Relaxed structures from a DFT study of CHNH2 adsorbed on Al-terminated γ-TiAl(110)

They can include metastable forms and reference structures, such as a clean host or a free molecule. Learned potentials proposed many of the starting structures, and made any amorphous part.

A slab (Al48CH3NTi36), relaxed in rev-vdW-DF2 with the first 48 atoms held:
89
Lattice="12.1905 0 0 -4.0635 11.2331 0 0 0 25" pbc="T T F"
Al 0 1.404 6
Al 4.064 1.404 6
Al 8.127 1.404 6
Al 0 4.212 6
Al 4.064 4.212 6
Al 8.127 4.212 6
Al 0 7.021 6
Al 4.064 7.021 6
Al 8.127 7.021 6
Al 0 9.829 6
Al 4.064 9.829 6
Al 8.127 9.829 6
Ti 2.032 0 7.404
Ti 6.095 0 7.404
Ti 10.159 0 7.404
Ti 2.032 2.808 7.404
Ti 6.095 2.808 7.404
Ti 10.159 2.808 7.404
Ti -2.032 5.617 7.404
Ti 2.032 5.617 7.404
Ti 6.095 5.617 7.404
Ti -2.032 8.425 7.404
Ti 2.032 8.425 7.404
Ti 6.095 8.425 7.404
Al 0 1.404 8.808
Al 4.064 1.404 8.808
Al 8.127 1.404 8.808
Al 0 4.212 8.808
Al 4.064 4.212 8.808
Al 8.127 4.212 8.808
Al 0 7.021 8.808
Al 4.064 7.021 8.808
Al 8.127 7.021 8.808
Al 0 9.829 8.808
Al 4.064 9.829 8.808
Al 8.127 9.829 8.808
Ti 2.032 0 10.212
Ti 6.095 0 10.212
Ti 10.159 0 10.212
Ti 2.032 2.808 10.212
Ti 6.095 2.808 10.212
Ti 10.159 2.808 10.212
Ti -2.032 5.617 10.212
Ti 2.032 5.617 10.212
Ti 6.095 5.617 10.212
Ti -2.032 8.425 10.212
Ti 2.032 8.425 10.212
Ti 6.095 8.425 10.212
Al -0.006 1.411 11.63
Al 4.072 1.421 11.638
Al 8.121 1.403 11.628
Al -0.007 4.213 11.646
Al 8.142 4.209 11.62
Al -0.005 7.007 11.633
Al 4.059 7.018 11.642
Al 8.143 7.027 11.622
Al 0.002 9.843 11.626
Al 4.059 9.822 11.637
Al 8.128 9.825 11.627
Al 4.066 4.222 11.668
Ti 2.01 0.015 13.025
Ti 6.184 5.632 13.041
Ti -2.004 8.43 13.017
Ti 1.982 8.423 13.034
Ti 6.11 11.215 13.027
Ti 6.09 0.026 13.053
Ti 2.016 2.806 13.072
Ti 10.132 2.8 13.059
Ti 6.122 2.881 13.113
Ti 2.021 5.611 13.093
Ti 10.114 5.606 13.072
Ti 6.108 8.398 13.06
Al 4.018 1.381 14.348
Al 8.165 1.356 14.332
Al 3.984 7.053 14.341
Al 4.062 9.82 14.347
Al -0.017 1.4 14.355
Al -0.036 4.205 14.372
Al -0.022 7.013 14.357
Al 8.202 7.066 14.358
Al -0.009 9.843 14.354
Al 8.144 9.827 14.352
Al 3.948 4.161 14.49
Al 8.285 4.181 14.574
C 6.061 4.282 14.809
H 5.961 5.431 14.924
N 6.876 4.038 16.056
H 6.711 3.096 16.425
H 6.717 4.737 16.797

A slab (Al48CH3NTi36), relaxed in rev-vdW-DF2 with the first 48 atoms held:
89
Lattice="12.1905 0 0 -4.0635 11.2331 0 0 0 25" pbc="T T F"
Al 0 1.404 6
Al 4.064 1.404 6
Al 8.127 1.404 6
Al 0 4.212 6
Al 4.064 4.212 6
Al 8.127 4.212 6
Al 0 7.021 6
Al 4.064 7.021 6
Al 8.127 7.021 6
Al 0 9.829 6
Al 4.064 9.829 6
Al 8.127 9.829 6
Ti 2.032 0 7.404
Ti 6.095 0 7.404
Ti 10.159 0 7.404
Ti 2.032 2.808 7.404
Ti 6.095 2.808 7.404
Ti 10.159 2.808 7.404
Ti -2.032 5.617 7.404
Ti 2.032 5.617 7.404
Ti 6.095 5.617 7.404
Ti -2.032 8.425 7.404
Ti 2.032 8.425 7.404
Ti 6.095 8.425 7.404
Al 0 1.404 8.808
Al 4.064 1.404 8.808
Al 8.127 1.404 8.808
Al 0 4.212 8.808
Al 4.064 4.212 8.808
Al 8.127 4.212 8.808
Al 0 7.021 8.808
Al 4.064 7.021 8.808
Al 8.127 7.021 8.808
Al 0 9.829 8.808
Al 4.064 9.829 8.808
Al 8.127 9.829 8.808
Ti 2.032 0 10.212
Ti 6.095 0 10.212
Ti 10.159 0 10.212
Ti 2.032 2.808 10.212
Ti 6.095 2.808 10.212
Ti 10.159 2.808 10.212
Ti -2.032 5.617 10.212
Ti 2.032 5.617 10.212
Ti 6.095 5.617 10.212
Ti -2.032 8.425 10.212
Ti 2.032 8.425 10.212
Ti 6.095 8.425 10.212
Al 0.002 1.399 11.634
Al 4.064 1.395 11.627
Al 8.121 1.418 11.624
Al 0.011 4.213 11.624
Al 4.062 4.21 11.62
Al 8.122 4.218 11.628
Al -0.001 7.038 11.646
Al 4.062 7.021 11.617
Al 4.06 9.841 11.618
Al 8.138 7.032 11.684
Al -0.009 9.813 11.652
Al 8.137 9.812 11.667
Ti 6.106 0.006 13.027
Ti 10.117 0.032 13.046
Ti 2.05 2.796 13.028
Ti 6.074 2.819 13.027
Ti 10.157 2.829 13.031
Ti -1.981 5.603 13.012
Ti 2.051 5.613 13.017
Ti 6.057 5.616 13.043
Ti 2.081 8.43 13.045
Ti 6.028 8.448 13.018
Ti -2.01 11.222 13.042
Ti -2.102 8.399 13.305
Al 0.007 1.442 14.336
Al 8.12 4.206 14.338
Al 0.081 7.001 14.349
Al 4.073 1.399 14.358
Al 8.109 1.437 14.356
Al 0.025 4.213 14.356
Al 4.059 4.204 14.356
Al 4.061 7.018 14.367
Al 0.054 9.837 14.366
Al 4.064 9.855 14.376
Al 7.947 6.913 14.473
Al 7.982 9.97 14.451
C -2.895 8.08 15.38
H -2.253 7.502 16.06
N 8.709 9.269 16.131
H -2.731 9.884 16.478
H 8.112 9.006 16.926

A slab (Al48CH3NTi36), relaxed in rev-vdW-DF2 with the first 48 atoms held:
89
Lattice="12.1905 0 0 -4.0635 11.2331 0 0 0 25" pbc="T T F"
Al 0 1.404 6
Al 4.064 1.404 6
Al 8.127 1.404 6
Al 0 4.212 6
Al 4.064 4.212 6
Al 8.127 4.212 6
Al 0 7.021 6
Al 4.064 7.021 6
Al 8.127 7.021 6
Al 0 9.829 6
Al 4.064 9.829 6
Al 8.127 9.829 6
Ti 2.032 0 7.404
Ti 6.095 0 7.404
Ti 10.159 0 7.404
Ti 2.032 2.808 7.404
Ti 6.095 2.808 7.404
Ti 10.159 2.808 7.404
Ti -2.032 5.617 7.404
Ti 2.032 5.617 7.404
Ti 6.095 5.617 7.404
Ti -2.032 8.425 7.404
Ti 2.032 8.425 7.404
Ti 6.095 8.425 7.404
Al 0 1.404 8.808
Al 4.064 1.404 8.808
Al 8.127 1.404 8.808
Al 0 4.212 8.808
Al 4.064 4.212 8.808
Al 8.127 4.212 8.808
Al 0 7.021 8.808
Al 4.064 7.021 8.808
Al 8.127 7.021 8.808
Al 0 9.829 8.808
Al 4.064 9.829 8.808
Al 8.127 9.829 8.808
Ti 2.032 0 10.212
Ti 6.095 0 10.212
Ti 10.159 0 10.212
Ti 2.032 2.808 10.212
Ti 6.095 2.808 10.212
Ti 10.159 2.808 10.212
Ti -2.032 5.617 10.212
Ti 2.032 5.617 10.212
Ti 6.095 5.617 10.212
Ti -2.032 8.425 10.212
Ti 2.032 8.425 10.212
Ti 6.095 8.425 10.212
Al 0.001 1.386 11.646
Al 8.129 1.404 11.617
Al -0.011 4.212 11.624
Al 4.068 4.206 11.628
Al 8.128 4.215 11.62
Al -0.002 7.026 11.634
Al 4.07 7.007 11.623
Al 8.126 7.03 11.627
Al 4.068 9.818 11.617
Al 4.053 1.393 11.684
Al -0.01 9.846 11.667
Al 8.136 9.845 11.652
Ti 1.981 2.821 13.012
Ti 6.134 2.809 13.043
Ti 10.14 2.813 13.017
Ti 2.034 5.596 13.031
Ti 6.116 5.606 13.027
Ti 10.141 5.629 13.028
Ti -2.053 8.435 13.043
Ti 2.074 8.393 13.045
Ti 6.083 8.419 13.026
Ti 2.099 11.211 13.018
Ti 6.047 11.227 13.045
Ti 2.104 0.023 13.306
Al -0.081 1.423 14.349
Al 4.07 4.219 14.338
Al -0.006 6.982 14.337
Al 8.13 1.407 14.366
Al -0.024 4.212 14.356
Al 8.132 4.221 14.356
Al 4.081 6.988 14.357
Al 8.117 7.026 14.358
Al 4.063 9.803 14.376
Al 8.073 9.821 14.366
Al 4.241 1.514 14.469
Al 0.145 9.687 14.452
C 2.904 0.34 15.383
H 2.26 0.918 16.062
N -0.566 10.391 16.136
H -1.312 9.777 16.495
H 0.041 10.658 16.922
